Relaxed structures from a DFT study of Te on Si's site next to interstitial C in Si (Fd-3m)

They can include metastable forms, forms that only their symmetry keeps from distorting, and reference structures, such as a clean host or a free molecule. Many lattices were held, and may come from another functional. Learned potentials proposed many of the starting structures, and made any amorphous part.

A supercell with the defect (1 C, 63 Si and 1 Te atoms, charge +2), relaxed in r2SCAN:
65
Lattice="10.8884 0 0 0 0 10.8885 0 -10.8885 0" pbc="T T T"
Si 6.041 -10.088 0.563
Si 6.008 -4.923 0.637
Si 0.704 -10.205 0.68
Si 3.376 -7.5 0.683
Si 8.857 -7.486 0.657
Si 0.785 -4.817 0.66
Si 3.412 -2.04 0.653
Si 9.347 -2.109 0.839
C 7.591 -2.324 1.114
Si 7.331 -0.536 1.894
Si 4.784 -8.788 2.026
Si 10.217 -8.849 2.009
Si 7.503 -6.133 2.007
Si 4.682 -3.517 1.96
Si 2.059 -0.697 2.022
Si 2.075 -6.151 2.065
Si 10.481 -3.543 2.199
Si 6.615 -2.515 2.741
Si 8.868 -10.256 3.322
Si 3.332 -10.106 3.317
Si 0.688 -7.516 3.389
Si 6.153 -7.469 3.399
Si 3.403 -4.785 3.45
Si 8.92 -4.846 3.396
Si 0.795 -2.03 3.49
Si 7.522 -8.853 4.712
Si 7.58 -3.439 4.682
Te 4.82 -0.803 4.717
Si 10.212 -0.692 4.737
Si 2.03 -8.833 4.777
Si 10.235 -6.189 4.772
Si 4.795 -6.129 4.77
Si 2.052 -3.446 4.837
Si 0.645 -10.195 6.106
Si 3.395 -7.463 6.112
Si 6.152 -4.723 6.07
Si 8.843 -2.038 6.089
Si 6.203 -10.104 6.201
Si 8.837 -7.477 6.157
Si 0.626 -4.785 6.16
Si 3.285 -2.13 6.304
Si 4.736 -8.818 7.475
Si 10.199 -8.844 7.499
Si 2.023 -6.125 7.481
Si 7.496 -6.028 7.506
Si 4.803 -3.425 7.503
Si 10.157 -3.393 7.506
Si 7.495 -0.699 7.48
Si 1.98 -0.633 7.509
Si 3.361 -10.17 8.832
Si 8.829 -10.219 8.846
Si 6.136 -7.471 8.776
Si 3.402 -4.786 8.826
Si 0.682 -2.063 8.834
Si 6.081 -1.994 8.843
Si 0.651 -7.461 8.853
Si 8.791 -4.638 8.986
Si 7.495 -8.797 10.147
Si 4.718 -6.222 10.132
Si 2.014 -8.823 10.202
Si 10.199 -6.081 10.219
Si 2.069 -3.401 10.181
Si 10.252 -0.658 10.174
Si 4.711 -0.639 10.169
Si 7.238 -3.305 10.383

A supercell with the defect (1 C, 63 Si and 1 Te atoms, charge +2), relaxed in HSE06:
65
Lattice="10.8884 0 0 0 0 10.8885 0 -10.8885 0" pbc="T T T"
Si 6.038 -10.088 0.559
Si 6.006 -4.921 0.637
Si 0.701 -10.206 0.68
Si 3.376 -7.503 0.683
Si 8.855 -7.484 0.658
Si 0.786 -4.818 0.661
Si 3.411 -2.039 0.651
Si 9.353 -2.112 0.847
C 7.602 -2.326 1.114
Si 7.325 -0.54 1.891
Si 4.785 -8.79 2.026
Si 10.216 -8.848 2.009
Si 7.502 -6.129 2.008
Si 4.683 -3.514 1.957
Si 2.058 -0.698 2.021
Si 2.078 -6.151 2.065
Si 10.488 -3.548 2.207
Si 6.62 -2.519 2.737
Si 8.868 -10.261 3.318
Si 3.333 -10.11 3.32
Si 0.688 -7.516 3.388
Si 6.154 -7.47 3.398
Si 3.404 -4.784 3.448
Si 8.919 -4.846 3.399
Si 0.798 -2.029 3.493
Si 7.524 -8.855 4.71
Si 7.58 -3.439 4.684
Te 4.819 -0.802 4.717
Si 10.211 -0.692 4.736
Si 2.03 -8.833 4.777
Si 10.236 -6.19 4.772
Si 4.795 -6.129 4.768
Si 2.055 -3.445 4.838
Si 0.642 -10.195 6.105
Si 3.394 -7.463 6.111
Si 6.151 -4.724 6.071
Si 8.843 -2.038 6.089
Si 6.199 -10.107 6.198
Si 8.837 -7.478 6.158
Si 0.626 -4.785 6.16
Si 3.289 -2.126 6.303
Si 4.735 -8.818 7.474
Si 10.198 -8.844 7.5
Si 2.023 -6.125 7.481
Si 7.497 -6.026 7.508
Si 4.803 -3.425 7.502
Si 10.157 -3.393 7.506
Si 7.494 -0.7 7.479
Si 1.979 -0.632 7.508
Si 3.358 -10.168 8.832
Si 8.826 -10.219 8.846
Si 6.135 -7.47 8.774
Si 3.402 -4.787 8.827
Si 0.681 -2.063 8.834
Si 6.079 -1.993 8.843
Si 0.649 -7.46 8.854
Si 8.79 -4.633 8.99
Si 7.494 -8.795 10.147
Si 4.718 -6.223 10.134
Si 2.012 -8.822 10.203
Si 10.198 -6.08 10.22
Si 2.068 -3.4 10.181
Si 10.251 -0.658 10.172
Si 4.708 -0.637 10.166
Si 7.234 -3.303 10.385

A supercell with the defect (1 C, 63 Si and 1 Te atoms, charge +2), relaxed in PBEsol:
65
Lattice="10.8884 0 0 0 0 10.8885 0 -10.8885 0" pbc="T T T"
Si 6.041 -10.082 0.551
Si 6 -4.926 0.631
Si 0.7 -10.207 0.675
Si 3.377 -7.501 0.692
Si 8.856 -7.48 0.658
Si 0.787 -4.814 0.659
Si 3.413 -2.036 0.655
Si 9.359 -2.099 0.853
C 7.589 -2.331 1.118
Si 7.325 -0.538 1.89
Si 10.213 -8.852 2.005
Si 4.793 -8.789 2.03
Si 7.499 -6.123 2.002
Si 4.673 -3.522 1.96
Si 2.057 -0.694 2.021
Si 2.075 -6.148 2.07
Si 10.491 -3.547 2.216
Si 6.613 -2.531 2.747
Si 8.869 -10.267 3.315
Si 3.342 -10.113 3.318
Si 0.691 -7.526 3.384
Si 6.163 -7.468 3.398
Si 8.914 -4.845 3.396
Si 3.401 -4.787 3.459
Si 0.806 -2.026 3.5
Si 7.53 -8.858 4.706
Si 7.581 -3.437 4.693
Te 4.839 -0.836 4.695
Si 10.213 -0.693 4.736
Si 2.036 -8.838 4.778
Si 10.235 -6.198 4.765
Si 4.8 -6.134 4.771
Si 2.055 -3.447 4.85
Si 0.639 -10.19 6.103
Si 3.39 -7.458 6.112
Si 6.151 -4.722 6.072
Si 8.843 -2.033 6.093
Si 6.195 -10.108 6.186
Si 8.832 -7.475 6.159
Si 0.614 -4.786 6.158
Si 3.288 -2.124 6.314
Si 4.731 -8.822 7.467
Si 10.198 -8.838 7.5
Si 2.016 -6.12 7.48
Si 7.5 -6.017 7.511
Si 4.806 -3.425 7.507
Si 10.151 -3.395 7.509
Si 7.488 -0.695 7.474
Si 1.975 -0.622 7.509
Si 3.359 -10.164 8.835
Si 8.824 -10.217 8.838
Si 6.139 -7.475 8.762
Si 3.4 -4.787 8.826
Si 0.684 -2.066 8.83
Si 6.085 -1.993 8.844
Si 0.65 -7.457 8.856
Si 8.784 -4.626 8.999
Si 7.5 -8.79 10.142
Si 4.715 -6.235 10.122
Si 2.013 -8.818 10.206
Si 10.198 -6.075 10.219
Si 2.072 -3.397 10.182
Si 10.247 -0.658 10.165
Si 4.709 -0.639 10.167
Si 7.238 -3.302 10.39

A supercell with the defect (1 C, 63 Si and 1 Te atoms, charge +2), relaxed in RPBE:
65
Lattice="10.8884 0 0 0 0 10.8885 0 -10.8885 0" pbc="T T T"
Si 6.043 -10.084 0.556
Si 6.003 -4.923 0.635
Si 0.701 -10.206 0.677
Si 3.376 -7.501 0.687
Si 8.856 -7.481 0.658
Si 0.785 -4.815 0.659
Si 3.412 -2.037 0.653
Si 9.357 -2.1 0.85
C 7.588 -2.333 1.116
Si 7.333 -0.534 1.896
Si 4.79 -8.789 2.027
Si 10.215 -8.85 2.006
Si 7.5 -6.126 2.005
Si 4.673 -3.52 1.961
Si 2.057 -0.696 2.02
Si 2.074 -6.15 2.068
Si 10.488 -3.547 2.211
Si 6.608 -2.521 2.752
Si 8.871 -10.26 3.32
Si 3.339 -10.11 3.316
Si 0.688 -7.521 3.386
Si 6.158 -7.468 3.398
Si 8.914 -4.843 3.398
Si 3.399 -4.787 3.456
Si 0.802 -2.026 3.495
Si 7.528 -8.854 4.708
Si 7.577 -3.437 4.693
Te 4.839 -0.829 4.696
Si 10.212 -0.693 4.737
Si 2.033 -8.837 4.777
Si 10.234 -6.193 4.769
Si 4.797 -6.132 4.771
Si 2.052 -3.447 4.845
Si 0.641 -10.192 6.104
Si 3.392 -7.461 6.111
Si 6.151 -4.725 6.073
Si 8.844 -2.036 6.092
Si 6.201 -10.107 6.191
Si 8.833 -7.475 6.158
Si 0.619 -4.786 6.16
Si 3.288 -2.127 6.309
Si 4.733 -8.821 7.47
Si 10.198 -8.841 7.499
Si 2.019 -6.123 7.481
Si 7.5 -6.022 7.51
Si 4.804 -3.427 7.506
Si 10.154 -3.395 7.508
Si 7.493 -0.697 7.476
Si 1.978 -0.626 7.509
Si 3.361 -10.166 8.834
Si 8.826 -10.216 8.841
Si 6.138 -7.473 8.767
Si 3.4 -4.787 8.827
Si 0.683 -2.064 8.831
Si 6.084 -1.994 8.84
Si 0.649 -7.458 8.854
Si 8.787 -4.631 8.994
Si 7.498 -8.792 10.144
Si 4.716 -6.23 10.128
Si 2.012 -8.82 10.203
Si 10.198 -6.078 10.219
Si 2.069 -3.398 10.181
Si 10.249 -0.655 10.167
Si 4.712 -0.64 10.168
Si 7.24 -3.308 10.379
